Relaxed structures from a DFT study of Pd on Ga's site in GaN (P63mc)

They can include metastable forms and reference structures, such as a clean host or a free molecule. Learned potentials proposed many of the starting structures, and made any amorphous part.

A periodic cell (Ga149N150Pd, charge -1, net moment 2 μB), relaxed in DD-r2SCAN (18.4% exact exchange):
300
Lattice="15.8551 0 0 -7.9275 13.7309 0 0 0 15.4707" pbc="T T T"
Ga 6.364 1.834 0.002
Ga 9.507 1.834 0.002
Ga 12.665 1.839 0.004
Ga -1.602 4.59 0.004
Ga 7.924 4.582 0
Ga 11.092 4.581 0
Ga -3.177 7.327 0.002
Ga 3.172 7.327 0
Ga 6.34 7.324 0
Ga 9.507 7.324 0
Ga -4.748 10.049 0.002
Ga 4.754 10.067 0
N 3.179 1.83 1.945
N 6.347 1.834 1.949
N 9.507 1.835 1.949
N 1.583 4.581 1.946
N 4.754 4.578 1.944
N 7.924 4.58 1.946
N 11.092 4.581 1.947
N -3.177 7.327 1.949
N -0.002 7.325 1.945
N 3.171 7.326 1.947
N 6.34 7.325 1.946
N 9.508 7.325 1.946
N -4.757 10.064 1.949
N -1.586 10.069 1.945
N 1.585 10.07 1.945
N 4.754 10.068 1.947
N 7.926 10.071 1.944
N -6.337 12.81 1.945
N -3.169 12.815 1.942
N 0 12.817 1.945
N 3.169 12.817 1.945
N 6.338 12.816 1.946
N 12.669 1.836 1.952
N -1.597 4.588 1.952
N -0.012 1.838 2.1
Ga 1.583 0.917 2.576
Ga 4.757 0.916 2.574
Ga 7.927 0.916 2.581
Ga 11.094 0.918 2.579
Ga 14.26 0.921 2.583
Ga -0.01 3.668 2.583
Ga 3.163 3.658 2.572
Ga 6.339 3.663 2.577
Ga 9.51 3.664 2.579
Ga 12.682 3.663 2.58
Ga -1.59 6.411 2.579
Ga 1.584 6.406 2.575
Ga 4.754 6.407 2.576
Ga 7.924 6.41 2.578
Ga 11.095 6.41 2.579
Ga -3.172 9.154 2.581
Ga -0.001 9.153 2.576
Ga 3.17 9.155 2.578
Ga 6.341 9.157 2.576
Ga 9.51 9.156 2.577
Ga -4.756 11.9 2.574
Ga -1.586 11.901 2.574
Ga 1.586 11.901 2.576
Ga 4.757 11.903 2.575
Ga 7.927 11.909 2.572
N 1.595 0.91 4.536
N 4.76 0.915 4.522
N 7.927 0.915 4.526
N 11.092 0.916 4.526
N 14.253 0.91 4.542
N -0.003 3.679 4.542
N 3.169 3.663 4.523
N 6.341 3.663 4.523
N 9.509 3.664 4.525
N 12.68 3.664 4.528
N -1.589 6.414 4.526
N 1.585 6.412 4.523
N 4.755 6.409 4.523
N 7.925 6.409 4.524
N 11.095 6.41 4.525
N -3.171 9.155 4.526
N -0.001 9.156 4.522
N 3.169 9.155 4.524
N 6.34 9.154 4.523
N 9.511 9.154 4.523
N -4.755 11.898 4.522
N -1.585 11.9 4.521
N 1.584 11.9 4.522
N 4.753 11.898 4.523
N 7.926 11.901 4.523
Ga -0.003 1.833 5.135
Ga 3.171 1.83 5.155
Ga 6.341 1.832 5.154
Ga 9.511 1.832 5.157
Ga 12.679 1.832 5.161
Ga -1.588 4.581 5.161
Ga 1.584 4.58 5.158
Ga 4.753 4.577 5.153
Ga 7.925 4.579 5.157
Ga 11.096 4.579 5.156
Ga -3.173 7.325 5.157
Ga -0.001 7.324 5.155
Ga 3.169 7.324 5.155
Ga 6.34 7.325 5.156
Ga 9.511 7.325 5.157
Ga -4.758 10.07 5.154
Ga -1.586 10.071 5.156
Ga 1.584 10.07 5.156
Ga 4.755 10.071 5.155
Ga 7.926 10.072 5.153
Ga -6.341 12.816 5.155
Ga -3.171 12.816 5.152
Ga -0.001 12.815 5.156
Ga 3.17 12.816 5.155
Ga 6.338 12.816 5.158
N -0.001 1.832 7.092
N 3.174 1.832 7.101
N 6.343 1.832 7.099
N 9.511 1.833 7.102
N 12.679 1.833 7.106
N -1.589 4.58 7.106
N 1.586 4.58 7.103
N 4.758 4.58 7.098
N 7.926 4.579 7.102
N 11.094 4.58 7.101
N -3.173 7.324 7.102
N -0.001 7.325 7.1
N 3.17 7.325 7.101
N 6.341 7.324 7.101
N 9.511 7.324 7.102
N -4.757 10.068 7.099
N -1.586 10.07 7.101
N 1.584 10.07 7.102
N 4.755 10.069 7.101
N 7.926 10.067 7.098
N -6.342 12.813 7.101
N -3.169 12.815 7.097
N 0 12.816 7.101
N 3.169 12.816 7.1
N 6.34 12.814 7.103
Ga 1.582 0.917 7.728
Ga 4.758 0.915 7.73
Ga 7.927 0.916 7.735
Ga 11.097 0.916 7.735
Ga 14.271 0.918 7.73
Ga -0.001 3.659 7.73
Ga 3.171 3.664 7.73
Ga 6.34 3.663 7.734
Ga 9.511 3.663 7.736
Ga 12.68 3.664 7.734
Ga -1.587 6.41 7.735
Ga 1.584 6.409 7.735
Ga 4.755 6.408 7.735
Ga 7.926 6.409 7.736
Ga 11.097 6.409 7.736
Ga -3.172 9.155 7.735
Ga -0.001 9.154 7.736
Ga 3.17 9.155 7.735
Ga 6.341 9.155 7.735
Ga 9.512 9.155 7.734
Ga -4.755 11.9 7.73
Ga -1.586 11.901 7.736
Ga 1.585 11.901 7.736
Ga 4.755 11.901 7.735
Ga 7.926 11.899 7.73
N 1.587 0.915 9.672
N 4.762 0.913 9.671
N 7.928 0.915 9.678
N 11.095 0.915 9.677
N 14.27 0.917 9.676
N -0.001 3.66 9.676
N 3.173 3.666 9.669
N 6.341 3.663 9.678
N 9.511 3.663 9.679
N 12.679 3.665 9.673
N -1.586 6.411 9.677
N 1.584 6.411 9.677
N 4.756 6.409 9.679
N 7.926 6.409 9.68
N 11.097 6.409 9.679
N -3.17 9.154 9.678
N 0 9.154 9.68
N 3.17 9.155 9.679
N 6.341 9.154 9.679
N 9.512 9.154 9.678
N -4.751 11.897 9.671
N -1.585 11.9 9.68
N 1.585 11.9 9.68
N 4.753 11.9 9.677
N 7.925 11.896 9.669
Ga 0.002 1.83 10.322
Ga 3.177 1.833 10.299
Ga 6.342 1.831 10.313
Ga 9.513 1.832 10.314
Ga 12.683 1.834 10.308
Ga -1.588 4.577 10.308
Ga 1.586 4.577 10.308
Ga 4.755 4.577 10.314
Ga 7.926 4.577 10.314
Ga 11.097 4.578 10.315
Ga -3.171 7.323 10.314
Ga -0.001 7.322 10.317
Ga 3.169 7.323 10.315
Ga 6.34 7.324 10.314
Ga 9.512 7.325 10.314
Ga -4.756 10.07 10.313
Ga -1.586 10.069 10.315
Ga 1.585 10.07 10.315
Ga 4.756 10.071 10.315
Ga 7.927 10.071 10.314
Ga -6.341 12.81 10.299
Ga -3.172 12.816 10.315
Ga 0 12.816 10.315
Ga 3.172 12.817 10.317
Ga 6.343 12.816 10.308
N 3.193 1.841 12.228
N 12.675 1.839 12.241
N -1.597 4.581 12.241
N 1.592 4.58 12.244
N -6.339 12.792 12.228
N 6.342 12.809 12.244
N 0.008 1.826 12.268
N 6.348 1.833 12.254
N 9.512 1.834 12.256
N 4.758 4.58 12.257
N 7.926 4.579 12.258
N 11.093 4.58 12.258
N -3.174 7.323 12.256
N -0.001 7.322 12.26
N 3.171 7.325 12.257
N 6.34 7.324 12.258
N 9.511 7.324 12.258
N -4.755 10.063 12.254
N -1.585 10.068 12.258
N 1.585 10.07 12.259
N 4.755 10.069 12.257
N 7.926 10.067 12.257
N -3.171 12.815 12.258
N 0.001 12.816 12.258
N 3.172 12.818 12.26
Ga 1.622 0.894 12.877
Ga 4.759 0.918 12.897
Ga 7.93 0.917 12.893
Ga 11.101 0.921 12.898
Ga 14.259 0.914 12.892
Ga -0.004 3.672 12.892
Ga 3.168 3.657 12.889
Ga 6.341 3.661 12.892
Ga 9.511 3.663 12.893
Ga 12.683 3.662 12.892
Ga -1.589 6.404 12.898
Ga 1.586 6.403 12.896
Ga 4.755 6.408 12.893
Ga 7.926 6.409 12.892
Ga 11.097 6.409 12.893
Ga -3.171 9.152 12.893
Ga 0 9.152 12.895
Ga 3.171 9.154 12.893
Ga 6.341 9.156 12.893
Ga 9.513 9.156 12.892
Ga -4.758 11.897 12.897
Ga -1.586 11.901 12.894
Ga 1.588 11.902 12.895
Ga 4.761 11.903 12.896
Ga 7.93 11.905 12.889
N 1.849 0.763 14.736
N 4.819 0.914 14.836
N 7.937 0.915 14.836
N 11.067 0.919 14.838
N 14.111 0.856 14.791
N 3.173 3.66 14.834
N 6.344 3.666 14.837
N 9.505 3.667 14.838
N 12.667 3.672 14.836
N -0.028 3.83 14.791
N -1.604 6.434 14.838
N 1.596 6.425 14.838
N 4.758 6.409 14.837
N 7.924 6.41 14.836
N 11.09 6.412 14.838
N -3.165 9.147 14.836
N 0.002 9.154 14.838
N 3.171 9.154 14.837
N 6.341 9.152 14.837
N 9.51 9.15 14.837
N -4.724 11.847 14.836
N -1.577 11.895 14.837
N 1.587 11.898 14.838
N 4.747 11.883 14.838
N 7.93 11.899 14.834
Pd 0.054 1.8 15.438
Ga 3.209 1.816 15.462
Ga 1.578 4.58 15.468
Ga 4.752 4.575 15.468
Ga -0.003 7.318 15.466
Ga -1.584 10.067 15.468
Ga 1.586 10.069 15.469
Ga 7.927 10.075 15.468
Ga -6.31 12.79 15.462
Ga -3.169 12.815 15.46
Ga 0.003 12.816 15.468
Ga 3.174 12.821 15.466
Ga 6.336 12.821 15.467

A periodic cell (Ga149N150Pd, charge +1, net moment 2 μB), relaxed in r2SCAN:
300
Lattice="15.919 0 0 -7.9595 13.7863 0 0 0 15.5531" pbc="T T T"
Ga 6.38 1.841 0.002
Ga 9.538 1.841 0.002
Ga 3.233 1.853 0.013
Ga 12.685 1.853 0.012
Ga -1.631 4.631 0.012
Ga 1.629 4.631 0.012
Ga 4.787 4.602 0.001
Ga 7.959 4.599 0
Ga 11.131 4.602 0.001
Ga -3.194 7.362 0.002
Ga -0.001 7.361 0.001
Ga 3.192 7.362 0.002
Ga 6.37 7.351 0
Ga 9.548 7.351 0
Ga -4.773 10.097 0.002
Ga -1.591 10.111 0
Ga 1.59 10.111 0
Ga 4.771 10.097 0.002
Ga 7.959 10.096 0.001
Ga -6.356 12.817 0.013
Ga 6.355 12.817 0.012
Ga -3.177 12.863 0.001
Ga -0.001 12.866 0
Ga 3.176 12.863 0.001
N -0.001 1.838 1.97
N 3.193 1.842 1.957
N 6.37 1.84 1.954
N 9.548 1.84 1.954
N 12.724 1.842 1.957
N -1.601 4.603 1.957
N 1.599 4.603 1.957
N 4.777 4.596 1.953
N 7.959 4.596 1.953
N 11.141 4.596 1.953
N -3.188 7.354 1.954
N -0.001 7.353 1.954
N 3.186 7.354 1.954
N 6.368 7.352 1.953
N 9.55 7.352 1.953
N -4.776 10.107 1.954
N -1.593 10.11 1.953
N 1.592 10.11 1.953
N 4.775 10.107 1.954
N 7.959 10.108 1.953
N -6.366 12.857 1.957
N -3.184 12.867 1.954
N -0.001 12.868 1.953
N 3.183 12.867 1.954
N 6.365 12.857 1.957
Ga 1.631 0.896 2.591
Ga 4.789 0.915 2.598
Ga 7.959 0.918 2.596
Ga 11.129 0.915 2.598
Ga 14.287 0.896 2.591
Ga -0.001 3.722 2.59
Ga 3.191 3.681 2.601
Ga 6.37 3.678 2.595
Ga 9.548 3.678 2.595
Ga 12.726 3.681 2.601
Ga -1.596 6.447 2.598
Ga 1.595 6.447 2.598
Ga 4.778 6.435 2.595
Ga 7.959 6.434 2.594
Ga 11.14 6.435 2.595
Ga -3.183 9.192 2.596
Ga -0.001 9.194 2.593
Ga 3.182 9.192 2.596
Ga 6.367 9.188 2.595
Ga 9.551 9.188 2.595
Ga -4.766 11.938 2.598
Ga -1.59 11.947 2.593
Ga 1.589 11.947 2.593
Ga 4.765 11.938 2.598
Ga 7.959 11.939 2.601
N 1.588 0.921 4.536
N 4.775 0.919 4.548
N 7.959 0.919 4.547
N 11.143 0.919 4.548
N 14.33 0.921 4.536
N -0.001 3.672 4.536
N 3.184 3.677 4.549
N 6.367 3.676 4.546
N 9.551 3.676 4.546
N 12.734 3.677 4.549
N -1.592 6.434 4.548
N 1.591 6.434 4.548
N 4.775 6.434 4.546
N 7.959 6.434 4.546
N 11.143 6.434 4.546
N -3.184 9.191 4.547
N -0.001 9.191 4.545
N 3.183 9.191 4.547
N 6.367 9.191 4.546
N 9.551 9.191 4.546
N -4.776 11.948 4.548
N -1.592 11.948 4.545
N 1.591 11.948 4.545
N 4.775 11.948 4.548
N 7.959 11.948 4.549
Ga -0.001 1.838 5.189
Ga 3.188 1.84 5.187
Ga 6.369 1.839 5.187
Ga 9.549 1.839 5.187
Ga 12.73 1.84 5.187
Ga -1.597 4.599 5.187
Ga 1.596 4.599 5.187
Ga 4.779 4.598 5.187
Ga 7.959 4.596 5.186
Ga 11.139 4.598 5.187
Ga -3.186 7.354 5.187
Ga -0.001 7.356 5.187
Ga 3.185 7.354 5.187
Ga 6.368 7.352 5.186
Ga 9.55 7.352 5.186
Ga -4.776 10.108 5.187
Ga -1.592 10.11 5.186
Ga 1.591 10.11 5.186
Ga 4.775 10.108 5.187
Ga 7.959 10.105 5.187
Ga -6.368 12.862 5.187
Ga -3.182 12.866 5.187
Ga -0.001 12.867 5.186
Ga 3.181 12.866 5.187
Ga 6.366 12.862 5.187
N -0.001 1.838 7.138
N 3.181 1.837 7.138
N 6.367 1.838 7.138
N 9.551 1.838 7.138
N 12.737 1.837 7.138
N -1.59 4.594 7.138
N 1.589 4.594 7.138
N 4.775 4.595 7.138
N 7.959 4.596 7.138
N 11.143 4.595 7.138
N -3.185 7.352 7.138
N -0.001 7.353 7.139
N 3.183 7.352 7.138
N 6.367 7.353 7.138
N 9.551 7.353 7.138
N -4.777 10.11 7.138
N -1.592 10.11 7.138
N 1.591 10.11 7.138
N 4.775 10.11 7.138
N 7.959 10.11 7.138
N -6.369 12.87 7.138
N -3.184 12.867 7.139
N -0.001 12.867 7.138
N 3.183 12.867 7.139
N 6.367 12.87 7.138
Ga 1.591 0.919 7.781
Ga 4.777 0.918 7.776
Ga 7.959 0.918 7.776
Ga 11.141 0.918 7.776
Ga 14.326 0.919 7.781
Ga -0.001 3.676 7.781
Ga 3.185 3.677 7.775
Ga 6.368 3.677 7.777
Ga 9.55 3.677 7.777
Ga 12.733 3.677 7.775
Ga -1.593 6.436 7.776
Ga 1.591 6.436 7.776
Ga 4.776 6.434 7.777
Ga 7.959 6.434 7.777
Ga 11.142 6.434 7.777
Ga -3.184 9.191 7.776
Ga -0.001 9.192 7.777
Ga 3.182 9.191 7.776
Ga 6.367 9.19 7.777
Ga 9.551 9.19 7.777
Ga -4.774 11.947 7.776
Ga -1.591 11.948 7.777
Ga 1.59 11.948 7.777
Ga 4.773 11.947 7.776
Ga 7.959 11.947 7.775
N 1.59 0.92 9.739
N 4.775 0.919 9.729
N 7.959 0.919 9.729
N 11.143 0.919 9.729
N 14.328 0.92 9.739
N -0.001 3.675 9.739
N 3.183 3.677 9.729
N 6.367 3.677 9.729
N 9.551 3.677 9.729
N 12.734 3.677 9.729
N -1.593 6.434 9.729
N 1.591 6.434 9.729
N 4.775 6.434 9.729
N 7.959 6.434 9.729
N 11.142 6.434 9.729
N -3.184 9.191 9.729
N -0.001 9.191 9.73
N 3.183 9.191 9.729
N 6.367 9.191 9.729
N 9.551 9.191 9.729
N -4.776 11.948 9.729
N -1.593 11.948 9.73
N 1.591 11.948 9.73
N 4.775 11.948 9.729
N 7.959 11.948 9.729
Ga -0.001 1.838 10.373
Ga 3.189 1.84 10.363
Ga 6.369 1.839 10.366
Ga 9.549 1.839 10.366
Ga 12.729 1.84 10.363
Ga -1.597 4.599 10.363
Ga 1.596 4.599 10.363
Ga 4.778 4.597 10.367
Ga 7.959 4.596 10.367
Ga 11.14 4.597 10.367
Ga -3.186 7.354 10.366
Ga -0.001 7.355 10.367
Ga 3.185 7.354 10.366
Ga 6.368 7.352 10.367
Ga 9.55 7.352 10.367
Ga -4.776 10.108 10.366
Ga -1.592 10.11 10.367
Ga 1.591 10.11 10.367
Ga 4.775 10.108 10.366
Ga 7.959 10.106 10.367
Ga -6.367 12.862 10.363
Ga -3.183 12.866 10.367
Ga -0.001 12.867 10.367
Ga 3.182 12.866 10.367
Ga 6.366 12.862 10.363
N 3.189 1.841 12.322
N 6.369 1.84 12.319
N 9.549 1.84 12.319
N 12.728 1.841 12.322
N -1.598 4.599 12.322
N 1.597 4.599 12.322
N 4.776 4.596 12.321
N 7.959 4.596 12.321
N 11.141 4.596 12.321
N -3.187 7.354 12.319
N -0.001 7.353 12.322
N 3.185 7.354 12.319
N 6.368 7.352 12.321
N 9.55 7.352 12.321
N -4.777 10.108 12.319
N -1.593 10.11 12.321
N 1.591 10.11 12.321
N 4.775 10.108 12.319
N 7.959 10.109 12.321
N -6.368 12.86 12.322
N -3.184 12.867 12.322
N -0.001 12.867 12.321
N 3.183 12.867 12.322
N 6.366 12.86 12.322
N -0.001 1.838 12.357
Ga 1.611 0.908 12.935
Ga 14.306 0.908 12.935
Ga -0.001 3.7 12.935
Ga 4.784 0.917 12.958
Ga 7.959 0.918 12.957
Ga 11.133 0.917 12.958
Ga 3.189 3.68 12.959
Ga 6.369 3.677 12.959
Ga 9.548 3.677 12.959
Ga 12.728 3.68 12.959
Ga -1.596 6.443 12.958
Ga 1.594 6.443 12.958
Ga 4.777 6.436 12.959
Ga 7.959 6.434 12.959
Ga 11.141 6.436 12.959
Ga -3.184 9.191 12.957
Ga -0.001 9.193 12.959
Ga 3.182 9.191 12.957
Ga 6.366 9.188 12.959
Ga 9.551 9.188 12.959
Ga -4.77 11.941 12.958
Ga -1.591 11.947 12.959
Ga 1.589 11.947 12.959
Ga 4.769 11.941 12.958
Ga 7.959 11.941 12.959
N 1.712 0.849 14.902
N 14.206 0.849 14.902
N 4.796 0.916 14.912
N 7.959 0.917 14.911
N 11.122 0.916 14.912
N 3.188 3.679 14.916
N 6.369 3.677 14.913
N 9.548 3.677 14.913
N 12.729 3.679 14.916
N -0.001 3.816 14.902
N 4.776 6.436 14.913
N 7.959 6.434 14.913
N 11.141 6.436 14.913
N -1.6 6.453 14.912
N 1.599 6.453 14.912
N -3.182 9.192 14.911
N -0.001 9.193 14.913
N 3.181 9.192 14.911
N 6.366 9.189 14.913
N 9.552 9.189 14.913
N -4.763 11.932 14.912
N -1.59 11.947 14.913
N 1.589 11.947 14.913
N 4.762 11.932 14.912
N 7.959 11.942 14.916
Pd -0.001 1.838 15.522

A periodic cell (Ga149N150Pd, net moment 3 μB), relaxed in r2SCAN:
300
Lattice="15.919 0 0 -7.9595 13.7863 0 0 0 15.5531" pbc="T T T"
Ga 3.209 1.843 0.006
Ga 6.375 1.84 0.002
Ga 9.541 1.84 0.002
Ga 12.707 1.843 0.006
Ga -1.611 4.616 0.006
Ga 1.608 4.616 0.006
Ga 4.778 4.598 0
Ga 7.958 4.598 0
Ga 11.138 4.598 0
Ga -3.191 7.359 0.002
Ga -0.001 7.356 -0.001
Ga 3.188 7.359 0.002
Ga 6.368 7.352 0
Ga 9.548 7.352 0
Ga -4.774 10.102 0.002
Ga -1.593 10.11 0
Ga 1.59 10.11 0
Ga 4.772 10.102 0.002
Ga 7.958 10.106 0
Ga -6.36 12.842 0.006
Ga 6.357 12.842 0.006
Ga -3.183 12.866 -0.002
Ga -0.001 12.867 0
Ga 3.18 12.866 -0.002
N 3.187 1.838 1.957
N 6.369 1.84 1.955
N 9.548 1.84 1.955
N 12.729 1.838 1.957
N -1.596 4.6 1.957
N 1.593 4.6 1.957
N 4.774 4.596 1.954
N 7.958 4.596 1.954
N 11.142 4.596 1.954
N -3.187 7.354 1.955
N -0.001 7.353 1.953
N 3.185 7.354 1.955
N 6.367 7.353 1.954
N 9.549 7.353 1.954
N -4.777 10.107 1.955
N -1.594 10.11 1.953
N 1.591 10.11 1.953
N 4.774 10.107 1.955
N 7.958 10.11 1.954
N -6.367 12.863 1.957
N -3.185 12.867 1.953
N -0.001 12.868 1.953
N 3.182 12.867 1.953
N 6.364 12.863 1.957
N -0.001 1.838 2.103
Ga 1.608 0.909 2.611
Ga 4.779 0.918 2.594
Ga 7.958 0.919 2.594
Ga 11.137 0.918 2.594
Ga 14.309 0.909 2.611
Ga -0.001 3.696 2.611
Ga 3.182 3.676 2.596
Ga 6.367 3.677 2.593
Ga 9.55 3.677 2.593
Ga 12.734 3.676 2.596
Ga -1.595 6.438 2.594
Ga 1.592 6.438 2.594
Ga 4.775 6.434 2.593
Ga 7.958 6.434 2.593
Ga 11.141 6.434 2.593
Ga -3.185 9.191 2.594
Ga -0.001 9.192 2.592
Ga 3.182 9.191 2.594
Ga 6.367 9.19 2.593
Ga 9.55 9.19 2.593
Ga -4.774 11.945 2.594
Ga -1.593 11.948 2.592
Ga 1.59 11.948 2.592
Ga 4.771 11.945 2.594
Ga 7.958 11.949 2.596
N 4.777 0.919 4.547
N 7.958 0.919 4.546
N 11.139 0.919 4.547
N 3.183 3.677 4.549
N 6.367 3.677 4.546
N 9.549 3.677 4.546
N 12.734 3.677 4.549
N -1.594 6.436 4.547
N 1.592 6.436 4.547
N 4.775 6.434 4.546
N 7.958 6.434 4.546
N 11.142 6.434 4.546
N -3.185 9.191 4.546
N -0.001 9.192 4.545
N 3.182 9.191 4.546
N 6.366 9.19 4.546
N 9.55 9.19 4.546
N -4.775 11.946 4.547
N -1.593 11.948 4.545
N 1.59 11.948 4.545
N 4.773 11.946 4.547
N 7.958 11.948 4.549
N 1.6 0.914 4.565
N 14.316 0.914 4.565
N -0.001 3.688 4.565
Ga -0.001 1.838 5.179
Ga 3.188 1.839 5.192
Ga 6.368 1.839 5.185
Ga 9.549 1.839 5.185
Ga 12.729 1.839 5.192
Ga -1.596 4.6 5.192
Ga 1.594 4.6 5.192
Ga 4.776 4.596 5.185
Ga 7.958 4.596 5.185
Ga 11.141 4.596 5.185
Ga -3.186 7.354 5.185
Ga -0.001 7.354 5.185
Ga 3.184 7.354 5.185
Ga 6.367 7.353 5.185
Ga 9.55 7.353 5.185
Ga -4.777 10.109 5.185
Ga -1.593 10.11 5.185
Ga 1.59 10.11 5.185
Ga 4.774 10.109 5.185
Ga 7.958 10.109 5.185
Ga -6.367 12.863 5.192
Ga -3.184 12.867 5.185
Ga -0.001 12.867 5.185
Ga 3.181 12.867 5.185
Ga 6.364 12.863 5.192
N -0.001 1.838 7.137
N 3.185 1.839 7.143
N 6.367 1.839 7.138
N 9.549 1.839 7.138
N 12.731 1.839 7.143
N -1.595 4.598 7.143
N 1.593 4.598 7.143
N 4.776 4.597 7.137
N 7.958 4.596 7.138
N 11.14 4.597 7.137
N -3.186 7.353 7.138
N -0.001 7.354 7.137
N 3.183 7.353 7.138
N 6.367 7.353 7.138
N 9.55 7.353 7.138
N -4.777 10.109 7.138
N -1.593 10.11 7.138
N 1.59 10.11 7.138
N 4.774 10.109 7.138
N 7.958 10.108 7.137
N -6.368 12.865 7.143
N -3.184 12.867 7.137
N -0.001 12.867 7.138
N 3.181 12.867 7.137
N 6.366 12.865 7.143
Ga 1.59 0.919 7.775
Ga 4.777 0.918 7.776
Ga 7.958 0.919 7.777
Ga 11.139 0.918 7.776
Ga 14.326 0.919 7.775
Ga -0.001 3.676 7.775
Ga 3.185 3.678 7.776
Ga 6.367 3.677 7.777
Ga 9.549 3.677 7.777
Ga 12.731 3.678 7.776
Ga -1.594 6.437 7.776
Ga 1.591 6.437 7.776
Ga 4.775 6.434 7.777
Ga 7.958 6.434 7.777
Ga 11.141 6.434 7.777
Ga -3.185 9.191 7.777
Ga -0.001 9.192 7.777
Ga 3.182 9.191 7.777
Ga 6.366 9.19 7.777
Ga 9.55 9.19 7.777
Ga -4.775 11.947 7.776
Ga -1.593 11.948 7.777
Ga 1.59 11.948 7.777
Ga 4.772 11.947 7.776
Ga 7.958 11.945 7.776
N 1.591 0.919 9.73
N 4.777 0.918 9.728
N 7.958 0.919 9.729
N 11.139 0.918 9.728
N 14.325 0.919 9.729
N -0.001 3.677 9.729
N 3.186 3.678 9.726
N 6.367 3.677 9.729
N 9.55 3.677 9.729
N 12.731 3.678 9.726
N -1.593 6.437 9.728
N 1.591 6.437 9.728
N 4.775 6.434 9.729
N 7.958 6.434 9.73
N 11.142 6.434 9.729
N -3.185 9.191 9.729
N -0.001 9.192 9.73
N 3.182 9.191 9.729
N 6.366 9.19 9.729
N 9.55 9.19 9.729
N -4.774 11.946 9.728
N -1.593 11.948 9.73
N 1.59 11.948 9.73
N 4.771 11.946 9.728
N 7.958 11.945 9.726
Ga -0.001 1.838 10.366
Ga 3.187 1.84 10.36
Ga 6.367 1.839 10.368
Ga 9.549 1.839 10.368
Ga 12.729 1.84 10.36
Ga -1.597 4.599 10.36
Ga 1.594 4.598 10.36
Ga 4.776 4.596 10.369
Ga 7.958 4.596 10.369
Ga 11.14 4.596 10.369
Ga -3.186 7.354 10.368
Ga -0.001 7.354 10.369
Ga 3.183 7.354 10.368
Ga 6.366 7.353 10.369
Ga 9.55 7.353 10.369
Ga -4.777 10.109 10.368
Ga -1.593 10.11 10.369
Ga 1.59 10.11 10.369
Ga 4.774 10.109 10.368
Ga 7.958 10.108 10.369
Ga -6.368 12.863 10.36
Ga -3.184 12.867 10.369
Ga -0.001 12.867 10.369
Ga 3.182 12.867 10.369
Ga 6.366 12.863 10.36
N -0.001 1.838 12.328
N 3.191 1.843 12.309
N 6.368 1.839 12.32
N 9.548 1.839 12.32
N 12.725 1.843 12.309
N -1.602 4.601 12.309
N 1.599 4.601 12.309
N 4.776 4.597 12.322
N 7.958 4.596 12.322
N 11.14 4.597 12.322
N -3.187 7.354 12.32
N -0.001 7.353 12.323
N 3.184 7.354 12.32
N 6.367 7.353 12.322
N 9.55 7.353 12.322
N -4.777 10.108 12.321
N -1.593 10.11 12.322
N 1.591 10.11 12.322
N 4.774 10.108 12.32
N 7.958 10.108 12.322
N -6.369 12.857 12.309
N -3.185 12.868 12.322
N -0.001 12.867 12.322
N 3.183 12.868 12.322
N 6.366 12.857 12.309
Ga 1.604 0.911 12.935
Ga 14.312 0.911 12.935
Ga -0.001 3.692 12.935
Ga 4.777 0.92 12.96
Ga 7.958 0.919 12.96
Ga 11.139 0.92 12.96
Ga 3.183 3.677 12.957
Ga 6.367 3.677 12.96
Ga 9.549 3.677 12.961
Ga 12.733 3.677 12.957
Ga -1.595 6.435 12.96
Ga 1.593 6.435 12.96
Ga 4.775 6.434 12.961
Ga 7.958 6.434 12.96
Ga 11.141 6.434 12.961
Ga -3.185 9.191 12.96
Ga -0.001 9.191 12.961
Ga 3.182 9.191 12.96
Ga 6.366 9.19 12.961
Ga 9.55 9.19 12.961
Ga -4.777 11.946 12.96
Ga -1.593 11.948 12.961
Ga 1.59 11.948 12.961
Ga 4.774 11.946 12.96
Ga 7.958 11.947 12.957
N 1.718 0.846 14.863
N 14.198 0.846 14.863
N 4.795 0.918 14.913
N 7.958 0.918 14.913
N 11.121 0.918 14.913
N 3.186 3.678 14.913
N 6.368 3.678 14.914
N 9.548 3.678 14.914
N 12.731 3.678 14.913
N -0.001 3.824 14.863
N 4.776 6.435 14.914
N 7.958 6.434 14.914
N 11.14 6.435 14.914
N -1.603 6.452 14.913
N 1.6 6.452 14.913
N -3.184 9.192 14.913
N -0.001 9.193 14.914
N 3.181 9.192 14.913
N 6.366 9.189 14.914
N 9.55 9.189 14.914
N -4.766 11.931 14.913
N -1.591 11.947 14.914
N 1.589 11.947 14.914
N 4.763 11.931 14.913
N 7.958 11.945 14.913
Pd -0.001 1.838 15.55
